Relaxed structures: V(110) on BeO(10−10) (wurtzite structure)

The metal film is strained to fit the substrate, and the learned potential PET-MAD placed it. DFT then relaxed the substrate's upper half and the film's two nearest planes, with the rest of the film rigid.

The interface (32 Be, 32 O and 28 V atoms), relaxed in r2SCAN+rVV10:
92
Lattice="2.6867 4.3624 0 -8.06 4.3624 0 0 0 27.0103" pbc="T T F"
O -2.688 2.053 5.5
O -0.001 2.053 5.5
O -5.374 6.415 5.5
O -2.688 6.415 5.5
Be -5.374 3.52 5.75
Be -2.687 3.52 5.75
Be 0 3.52 5.75
Be -5.374 7.883 5.75
Be -1.344 1.495 6.079
Be -6.717 5.857 6.079
Be -4.031 5.857 6.079
Be -1.344 5.857 6.079
O -6.718 4.211 6.15
O -4.031 4.211 6.15
O -1.344 4.211 6.15
O 1.342 4.211 6.15
O -1.343 1.653 7.819
Be -6.717 4.408 7.84
Be -4.03 4.408 7.84
Be -1.344 4.408 7.84
Be 1.343 4.408 7.84
O -6.717 6.016 7.819
O -4.03 6.016 7.819
O -1.343 6.016 7.819
Be -2.687 2.186 8.544
Be 0 2.186 8.544
O -5.373 3.834 8.544
O -2.687 3.834 8.544
O 0 3.834 8.544
Be -5.373 6.549 8.544
Be -2.687 6.549 8.544
O -5.373 8.196 8.544
Be 0.006 0.013 10.134
O -2.683 1.66 10.135
O -0.001 1.651 10.118
Be -5.386 4.367 10.136
Be -2.689 4.374 10.139
Be -0.001 4.387 10.129
O -5.381 6.006 10.117
O -2.693 6.008 10.125
Be -4.04 2.192 10.839
Be -1.331 2.201 10.849
Be 1.341 2.198 10.819
O -6.726 3.815 10.886
O -4.043 3.843 10.863
O -1.333 3.842 10.87
O 1.344 3.857 10.862
Be -4.041 6.527 10.852
O -6.727 6.382 12.427
O -1.295 2.044 12.522
Be -4.064 3.665 12.521
Be -1.304 3.692 12.542
Be 1.335 3.698 12.505
O -4.066 6.327 12.512
O -1.363 6.383 12.466
Be -4.05 7.958 12.556
Be -2.675 1.525 13.147
Be 0.046 1.428 13.169
O -2.691 4.19 13.172
Be -5.445 5.77 13.163
Be -2.692 5.774 13.208
O -5.422 4.164 13.281
O 0.024 4.289 13.262
O -5.373 8.552 13.274
V 1.63 3.343 15.206
V -2.637 4.096 15.207
V -6.844 4.639 15.232
V -4.824 2.836 15.37
V -0.429 5.077 15.4
V -0.869 2.108 15.576
V -4.444 5.971 15.577
V -0.922 0.521 17.265
V -2.843 2.433 17.328
V -0.54 3.678 17.314
V -4.717 4.317 17.311
V -2.416 5.592 17.334
V -6.665 6.179 17.256
V -4.34 7.487 17.281
V -0.715 2.133 19.311
V -4.937 2.756 19.311
V 1.588 3.379 19.311
V -2.634 4.002 19.311
V -6.856 4.625 19.311
V -0.331 5.249 19.311
V -4.553 5.872 19.311
V -0.907 0.575 21.415
V -2.826 2.444 21.415
V -0.523 3.691 21.415
V -4.745 4.314 21.415
V -2.442 5.56 21.415
V -6.664 6.183 21.415
V -4.361 7.43 21.415

The substrate's slab alone (32 Be and 32 O atoms), relaxed in r2SCAN+rVV10:
64
Lattice="2.6867 4.3624 0 -8.06 4.3624 0 0 0 27.0103" pbc="T T F"
O -2.688 2.053 5.5
O -0.001 2.053 5.5
O -5.374 6.415 5.5
O -2.688 6.415 5.5
Be -5.374 3.52 5.75
Be -2.687 3.52 5.75
Be 0 3.52 5.75
Be -5.374 7.883 5.75
Be -1.344 1.495 6.079
Be -6.717 5.857 6.079
Be -4.031 5.857 6.079
Be -1.344 5.857 6.079
O -6.718 4.211 6.15
O -4.031 4.211 6.15
O -1.344 4.211 6.15
O 1.342 4.211 6.15
O -1.343 1.653 7.819
Be -6.717 4.408 7.84
Be -4.03 4.408 7.84
Be -1.344 4.408 7.84
Be 1.343 4.408 7.84
O -6.717 6.016 7.819
O -4.03 6.016 7.819
O -1.343 6.016 7.819
Be -2.687 2.186 8.544
Be 0 2.186 8.544
O -5.373 3.834 8.544
O -2.687 3.834 8.544
O 0 3.834 8.544
Be -5.373 6.549 8.544
Be -2.687 6.549 8.544
O -5.373 8.196 8.544
Be -0.003 0.004 10.136
O -2.689 1.651 10.136
O -0.003 1.651 10.136
Be -5.376 4.367 10.136
Be -2.689 4.367 10.136
Be -0.003 4.367 10.136
O -5.376 6.013 10.136
O -2.689 6.013 10.136
Be -4.033 2.225 10.828
Be -1.346 2.225 10.828
Be 1.341 2.225 10.828
O -6.72 3.831 10.846
O -4.033 3.831 10.846
O -1.346 3.831 10.846
O 1.341 3.831 10.846
Be -4.033 6.587 10.828
O -1.347 2.027 12.523
O -6.72 6.389 12.523
O -4.034 6.389 12.523
O -1.347 6.389 12.523
Be -6.721 3.671 12.6
Be -4.034 3.671 12.6
Be -1.347 3.671 12.6
Be 1.339 3.671 12.6
Be -0.004 1.335 12.916
Be -5.377 5.698 12.916
Be -2.69 5.698 12.916
Be -0.004 5.698 12.916
O -5.377 4.232 13.167
O -2.691 4.232 13.167
O -0.004 4.232 13.167
O -5.377 8.594 13.167

The strained film alone (28 V atoms), relaxed in r2SCAN+rVV10:
28
Lattice="2.6867 4.3624 0 -8.06 4.3624 0 0 0 27.0103" pbc="T T F"
V -0.733 2.226 15.773
V -4.955 2.849 15.773
V 1.57 3.472 15.773
V -2.652 4.095 15.773
V -6.874 4.718 15.773
V -0.349 5.342 15.773
V -4.571 5.965 15.773
V -0.926 0.666 17.646
V -2.845 2.536 17.646
V -0.542 3.783 17.646
V -4.764 4.406 17.646
V -2.461 5.652 17.646
V -6.683 6.275 17.646
V -4.38 7.522 17.646
V -0.734 2.224 19.643
V -4.956 2.847 19.643
V 1.569 3.47 19.643
V -2.653 4.093 19.643
V -6.875 4.717 19.643
V -0.35 5.34 19.643
V -4.572 5.963 19.643
V -0.926 0.666 21.747
V -2.845 2.535 21.747
V -0.542 3.782 21.747
V -4.764 4.405 21.747
V -2.461 5.651 21.747
V -6.683 6.275 21.747
V -4.38 7.521 21.747
